Relaxed structures from a DFT study of these cases:
- the reaction Y* + CH3OH(g) → Y(OCH3)* + H* (on O) at a top Y atom (originally bonded to 5 O) on bare bixbyite Y2O3(111)
- a top Y atom (originally bonded to 5 O) carrying 1 OCH3 (the surface has 1 H on its O atoms) on bare bixbyite Y2O3(111)

They can include metastable forms and reference structures, such as a clean host or a free molecule. Learned potentials proposed many of the starting structures, and made any amorphous part.

A slab (CH4O73Y48), relaxed in r2SCAN+rVV10 with the first 40 atoms held:
126
Lattice="14.9658 0 0 -7.4829 12.9608 0 0 0 27.5" pbc="T T F"
O -0.028 6.558 6
O -1.793 9.699 6
O 1.81 9.658 6
O 3.585 6.307 6.317
O -3.818 6.697 6.316
O 0.222 12.912 6.317
O 9.199 3.11 6.449
O 7.665 6.412 6.45
O 10.955 0.029 6.457
O 5.573 3.434 6.451
O 2.027 3.454 6.459
O 9.457 9.473 6.458
Y -0.003 8.639 6.75
Y 7.278 2.026 6.811
Y 9.565 5.29 6.811
Y 5.596 5.64 6.811
Y -1.866 5.791 6.893
Y 3.394 8.45 6.894
Y -1.538 11.675 6.894
Y 11.103 2.109 7.04
Y 3.754 2.286 7.041
Y 1.62 5.534 7.039
Y 7.582 8.562 7.041
Y -3.504 8.785 7.039
Y 1.873 11.597 7.039
Y 0.318 2.337 7.259
Y -5.621 11.512 7.259
Y 5.294 12.068 7.259
O 1.976 0.774 7.368
O 13.301 1.325 7.368
O 7.161 10.857 7.368
O 5.379 0.816 7.641
O 11.563 4.25 7.64
O 5.496 7.889 7.642
O -0.355 4.382 7.806
O 3.86 10.463 7.805
O -3.515 11.071 7.805
O -1.696 7.598 8.076
O 1.743 7.694 8.076
O -0.058 10.624 8.076
O 7.565 2.281 8.991
O 5.685 5.278 8.978
O 9.207 5.397 8.985
O 10.982 1.902 9.225
O 3.623 2.481 9.211
O 7.819 8.572 9.213
O 0.292 2.111 9.437
O 2.004 5.131 9.35
O -4.048 8.65 9.355
O -5.801 11.647 9.437
O 2.034 12.145 9.37
O 5.503 12.156 9.434
Y 2.137 0.874 9.833
Y 5.58 1.34 9.814
Y 13.134 1.412 9.83
Y 11 4.153 9.829
Y 5.849 7.454 9.805
Y 7.17 10.669 9.831
Y -0.002 4.317 10.012
Y 7.483 4.312 10.044
Y -3.743 10.798 10.014
Y 3.738 10.8 10.014
Y 3.948 4.477 10.217
Y 1.829 7.225 10.197
Y 9.38 7.297 10.221
Y -2.136 7.761 10.187
Y 0.308 10.922 10.199
Y 9.105 1.188 10.262
O -0.294 6.528 10.599
O 1.98 9.439 10.592
O -1.688 9.938 10.592
O -2.009 3.509 10.668
O 5.446 9.464 10.672
O -3.436 12.94 10.679
O 7.141 0.046 10.814
O 11.337 6.159 10.833
O 3.963 6.74 10.817
O 5.73 3.248 11.038
O 9.274 3.397 11.125
O 7.407 6.364 11.068
O 13.243 0.924 11.943
O 1.692 1.031 11.957
O 7.54 10.969 11.955
O 0.358 4.257 12.222
O -3.981 10.509 12.221
O 3.622 11.127 12.226
O 9.455 0.713 12.449
O 3.388 4.386 12.387
O 9.564 7.803 12.395
O 1.662 7.312 12.665
O -1.981 7.855 12.68
O 0.302 10.703 12.655
Y -0.304 6.287 12.774
Y 2.186 9.526 12.773
Y -1.873 10.073 12.775
Y 7.351 0.034 12.993
Y -1.621 3.094 12.98
Y -3.698 6.412 12.99
Y 3.847 6.524 12.989
Y 5.596 10.009 12.985
Y -3.984 12.81 12.998
Y 11.588 0.174 13.139
Y 1.861 2.841 13.137
Y 9.018 9.929 13.138
Y 5.379 3.342 13.215
Y 7.632 6.676 13.228
Y 9.344 2.859 13.348
Y -7.478 12.959 13.282
O 7.205 2.152 13.445
O -2.031 5.183 13.558
O 5.759 5.538 13.568
O 4.011 8.603 13.567
O -2 12.086 13.595
O 3.801 1.932 13.717
O 11.419 2.3 13.662
O 7.244 8.708 13.729
O 9.411 5.361 13.823
O 0.026 2.076 14.027
O -5.69 11.892 14.032
O 5.68 11.932 14.034
H 9.281 4.776 14.688
O 8.987 3.555 15.432
H 7.298 4.634 15.995
H 7.151 2.872 16.105
C 7.858 3.708 16.231
H 8.12 3.76 17.298

A slab (CH4O73Y48), relaxed in r2SCAN+rVV10 with the first 40 atoms held:
126
Lattice="14.9658 0 0 -7.4829 12.9608 0 0 0 27.5" pbc="T T F"
O -0.028 6.558 6
O -1.793 9.699 6
O 1.81 9.658 6
O 3.585 6.307 6.317
O -3.818 6.697 6.316
O 0.222 12.912 6.317
O 9.199 3.11 6.449
O 7.665 6.412 6.45
O 10.955 0.029 6.457
O 5.573 3.434 6.451
O 2.027 3.454 6.459
O 9.457 9.473 6.458
Y -0.003 8.639 6.75
Y 7.278 2.026 6.811
Y 9.565 5.29 6.811
Y 5.596 5.64 6.811
Y -1.866 5.791 6.893
Y 3.394 8.45 6.894
Y -1.538 11.675 6.894
Y 11.103 2.109 7.04
Y 3.754 2.286 7.041
Y 1.62 5.534 7.039
Y 7.582 8.562 7.041
Y -3.504 8.785 7.039
Y 1.873 11.597 7.039
Y 0.318 2.337 7.259
Y -5.621 11.512 7.259
Y 5.294 12.068 7.259
O 1.976 0.774 7.368
O 13.301 1.325 7.368
O 7.161 10.857 7.368
O 5.379 0.816 7.641
O 11.563 4.25 7.64
O 5.496 7.889 7.642
O -0.355 4.382 7.806
O 3.86 10.463 7.805
O -3.515 11.071 7.805
O -1.696 7.598 8.076
O 1.743 7.694 8.076
O -0.058 10.624 8.076
O 7.547 2.278 8.99
O 5.685 5.295 8.969
O 9.206 5.402 8.973
O 10.988 1.889 9.219
O 3.612 2.484 9.212
O 7.825 8.58 9.207
O 0.278 2.104 9.441
O 1.987 5.121 9.356
O -4.046 8.665 9.354
O -5.803 11.661 9.443
O 2.051 12.126 9.36
O 5.517 12.163 9.445
Y 2.139 0.889 9.833
Y 5.592 1.361 9.845
Y 13.121 1.413 9.82
Y 10.974 4.157 9.813
Y 5.859 7.451 9.812
Y 7.176 10.659 9.815
Y 0.003 4.308 10.017
Y 7.473 4.312 10.04
Y -3.735 10.808 10.016
Y 3.745 10.801 10.021
Y 3.963 4.488 10.215
Y 1.823 7.22 10.19
Y 9.386 7.298 10.217
Y -2.14 7.755 10.186
Y 0.318 10.882 10.173
Y 9.091 1.174 10.265
O -0.297 6.497 10.603
O 2.015 9.425 10.588
O -1.698 9.932 10.584
O 4.025 0.006 10.711
O 12.933 3.516 10.687
O 5.467 9.466 10.692
O -0.349 12.924 10.737
O 11.347 6.157 10.795
O 3.95 6.756 10.792
O 5.699 3.315 11.011
O 7.432 6.372 11.047
O 9.278 3.357 11.062
O 13.254 0.986 11.98
O 1.659 1.113 11.988
O 7.553 10.981 11.953
O -3.973 10.542 12.229
O 3.651 11.125 12.242
O 0.309 4.186 12.275
O 9.497 0.647 12.408
O 3.357 4.407 12.387
O 9.608 7.859 12.378
O 0.298 10.644 12.626
O 1.642 7.318 12.659
O -1.951 7.848 12.657
Y -0.315 6.295 12.774
Y 2.193 9.524 12.765
Y -1.875 10.051 12.765
O 7.201 2.044 12.908
Y -1.742 3.156 12.923
Y -0.091 12.922 12.913
Y 11.218 6.375 12.963
Y 3.845 6.548 12.965
Y 5.604 9.981 13.001
Y -3.938 12.828 13.011
Y 11.561 0.2 13.141
Y 1.976 2.904 13.125
Y 9.037 9.91 13.143
Y 7.698 6.59 13.226
Y 7.496 12.878 13.165
Y 9.2 3.029 13.288
Y 5.545 3.38 13.284
O 9.463 5.231 13.439
O 5.729 5.631 13.433
O -2.03 5.187 13.599
O 4.002 8.617 13.602
O -1.979 12.072 13.611
O 3.853 1.973 13.738
O 11.331 2.352 13.7
O 7.279 8.689 13.717
O -5.696 11.926 14.017
O 5.71 11.958 14.024
O 0.008 2.096 14.251
O 7.436 3.711 14.766
H -0.157 2.014 15.194
C 7.535 4.639 15.804
H 8.507 5.166 15.797
H 6.739 5.405 15.754
H 7.446 4.166 16.794

A slab (CH4O73Y48), relaxed in r2SCAN+rVV10 with the first 40 atoms held:
126
Lattice="14.9658 0 0 -7.4829 12.9608 0 0 0 27.5" pbc="T T F"
O -0.028 6.558 6
O -1.793 9.699 6
O 1.81 9.658 6
O 3.585 6.307 6.317
O -3.818 6.697 6.316
O 0.222 12.912 6.317
O 9.199 3.11 6.449
O 7.665 6.412 6.45
O 10.955 0.029 6.457
O 5.573 3.434 6.451
O 2.027 3.454 6.459
O 9.457 9.473 6.458
Y -0.003 8.639 6.75
Y 7.278 2.026 6.811
Y 9.565 5.29 6.811
Y 5.596 5.64 6.811
Y -1.866 5.791 6.893
Y 3.394 8.45 6.894
Y -1.538 11.675 6.894
Y 11.103 2.109 7.04
Y 3.754 2.286 7.041
Y 1.62 5.534 7.039
Y 7.582 8.562 7.041
Y -3.504 8.785 7.039
Y 1.873 11.597 7.039
Y 0.318 2.337 7.259
Y -5.621 11.512 7.259
Y 5.294 12.068 7.259
O 1.976 0.774 7.368
O 13.301 1.325 7.368
O 7.161 10.857 7.368
O 5.379 0.816 7.641
O 11.563 4.25 7.64
O 5.496 7.889 7.642
O -0.355 4.382 7.806
O 3.86 10.463 7.805
O -3.515 11.071 7.805
O -1.696 7.598 8.076
O 1.743 7.694 8.076
O -0.058 10.624 8.076
O 7.563 2.27 8.996
O 5.679 5.297 8.968
O 9.209 5.397 8.975
O 10.981 1.894 9.221
O 3.616 2.48 9.212
O 7.82 8.579 9.213
O 1.987 5.128 9.345
O 0.276 2.1 9.445
O -4.048 8.657 9.351
O -5.797 11.65 9.441
O 2.056 12.133 9.376
O 5.515 12.16 9.446
Y 2.144 0.878 9.837
Y 5.595 1.359 9.849
Y 13.112 1.408 9.829
Y 10.984 4.158 9.813
Y 5.852 7.452 9.813
Y 7.18 10.665 9.835
Y 0.001 4.318 9.996
Y 7.461 4.319 10.025
Y -3.733 10.803 10.013
Y 3.748 10.797 10.014
Y 3.946 4.482 10.227
Y 1.819 7.219 10.19
Y 9.382 7.297 10.22
Y -2.146 7.752 10.186
Y 0.319 10.879 10.175
Y 9.098 1.184 10.282
O -0.303 6.511 10.599
O 2.016 9.425 10.588
O -1.692 9.922 10.589
O -2.015 3.507 10.676
O 5.457 9.465 10.694
O -3.433 12.95 10.694
O 11.342 6.148 10.798
O 3.943 6.752 10.798
O -0.321 12.925 10.753
O 5.694 3.32 11
O 7.428 6.366 11.047
O 9.272 3.369 11.083
O 1.69 1.04 11.968
O 13.116 0.991 12.005
O 7.538 10.987 11.965
O 0.329 4.23 12.229
O -3.973 10.527 12.224
O 3.63 11.14 12.246
O 3.357 4.395 12.401
O 9.603 7.835 12.386
O 9.518 0.762 12.502
O 0.303 10.65 12.63
O 1.626 7.319 12.662
O -1.971 7.831 12.673
Y -0.327 6.297 12.774
Y 2.186 9.505 12.766
Y -1.882 10.042 12.769
O 7.138 2.04 12.878
Y -1.536 3.124 12.921
Y -0.103 12.915 12.925
Y 11.212 6.344 12.965
Y 3.832 6.529 12.971
Y 5.62 9.968 13.001
Y -3.951 12.819 13.006
Y 9.029 9.924 13.135
Y 11.559 0.106 13.182
Y 1.905 2.841 13.154
Y 7.692 6.599 13.226
Y 9.056 3.035 13.283
Y 5.467 3.379 13.269
Y -7.465 12.95 13.287
O 5.727 5.63 13.442
O 9.446 5.209 13.497
O -2.038 5.132 13.598
O 3.998 8.613 13.589
O -1.973 12.063 13.605
O 3.836 1.946 13.732
O 7.277 8.684 13.723
O 0.018 2.08 14.031
O 11.305 2.361 14.029
O -5.687 11.908 14.035
O 5.684 11.919 14.053
O 7.379 3.656 14.781
H 11.495 2.773 14.88
H 6.752 5.398 15.729
C 7.487 4.578 15.827
H 8.49 5.034 15.875
H 7.299 4.111 16.805

A slab (CH4O73Y48), relaxed in r2SCAN+rVV10 with the first 40 atoms held:
126
Lattice="14.9658 0 0 -7.4829 12.9608 0 0 0 27.5" pbc="T T F"
O -0.028 6.558 6
O -1.793 9.699 6
O 1.81 9.658 6
O 3.585 6.307 6.317
O -3.818 6.697 6.316
O 0.222 12.912 6.317
O 9.199 3.11 6.449
O 7.665 6.412 6.45
O 10.955 0.029 6.457
O 5.573 3.434 6.451
O 2.027 3.454 6.459
O 9.457 9.473 6.458
Y -0.003 8.639 6.75
Y 7.278 2.026 6.811
Y 9.565 5.29 6.811
Y 5.596 5.64 6.811
Y -1.866 5.791 6.893
Y 3.394 8.45 6.894
Y -1.538 11.675 6.894
Y 11.103 2.109 7.04
Y 3.754 2.286 7.041
Y 1.62 5.534 7.039
Y 7.582 8.562 7.041
Y -3.504 8.785 7.039
Y 1.873 11.597 7.039
Y 0.318 2.337 7.259
Y -5.621 11.512 7.259
Y 5.294 12.068 7.259
O 1.976 0.774 7.368
O 13.301 1.325 7.368
O 7.161 10.857 7.368
O 5.379 0.816 7.641
O 11.563 4.25 7.64
O 5.496 7.889 7.642
O -0.355 4.382 7.806
O 3.86 10.463 7.805
O -3.515 11.071 7.805
O -1.696 7.598 8.076
O 1.743 7.694 8.076
O -0.058 10.624 8.076
O 7.551 2.264 8.979
O 5.678 5.277 8.974
O 9.212 5.395 8.985
O 10.994 1.9 9.217
O 3.619 2.482 9.211
O 7.827 8.569 9.22
O 1.997 5.123 9.345
O 0.275 2.105 9.443
O -4.047 8.667 9.357
O -5.809 11.654 9.44
O 2.049 12.131 9.368
O 5.511 12.157 9.449
Y 2.135 0.876 9.834
Y 5.582 1.342 9.819
Y 13.112 1.409 9.831
Y 10.981 4.17 9.829
Y 5.87 7.44 9.826
Y 7.176 10.656 9.839
Y -0.005 4.325 9.993
Y 7.477 4.317 10.023
Y -3.753 10.8 10.02
Y 3.746 10.788 10.012
Y 3.945 4.479 10.216
Y 1.826 7.228 10.184
Y -2.114 7.789 10.174
Y 0.315 10.926 10.19
Y 9.111 1.189 10.258
Y 9.391 7.291 10.259
O -0.284 6.515 10.588
O 1.983 9.442 10.591
O -1.69 9.979 10.588
O -2.018 3.507 10.684
O 5.448 9.454 10.691
O -3.445 12.953 10.689
O 7.162 0.046 10.815
O -3.56 6.186 10.75
O 3.946 6.748 10.789
O 5.724 3.255 11.042
O 9.234 3.309 11.047
O 7.426 6.343 11.067
O 1.665 1.023 11.963
O 13.1 0.991 12.006
O 7.531 10.963 11.972
O 0.324 4.226 12.221
O -3.977 10.541 12.24
O 3.62 11.137 12.235
O 3.339 4.383 12.376
O 9.65 7.872 12.402
O 9.506 0.804 12.487
O -1.89 7.879 12.645
O 1.64 7.329 12.651
O 0.315 10.717 12.658
Y -0.299 6.305 12.766
Y 2.172 9.523 12.769
Y -1.87 10.089 12.767
Y -1.551 3.138 12.927
Y -3.677 6.411 12.922
Y 7.38 0.029 12.983
Y 3.824 6.542 12.96
Y 5.628 9.933 13.005
Y -3.982 12.806 13.005
Y 1.866 2.831 13.14
O 9.6 5.188 13.068
Y 11.546 0.095 13.171
Y 5.372 3.381 13.222
Y 9.014 9.894 13.155
Y 9.138 3.093 13.29
Y 7.721 6.458 13.295
Y 7.482 12.935 13.286
O 7.165 2.123 13.402
O 5.684 5.591 13.419
O -2 5.16 13.609
O 3.98 8.616 13.593
O -1.982 12.108 13.6
O 3.793 1.946 13.725
O 7.271 8.613 13.707
O -0.005 2.073 14.027
O -5.71 11.9 14.045
O 5.669 11.9 14.045
O 11.325 2.347 14.065
O 7.903 4.488 14.767
H 11.53 2.699 14.938
H 6.732 3.041 15.705
H 6.077 4.706 15.734
C 7.009 4.111 15.769
H 7.427 4.258 16.776
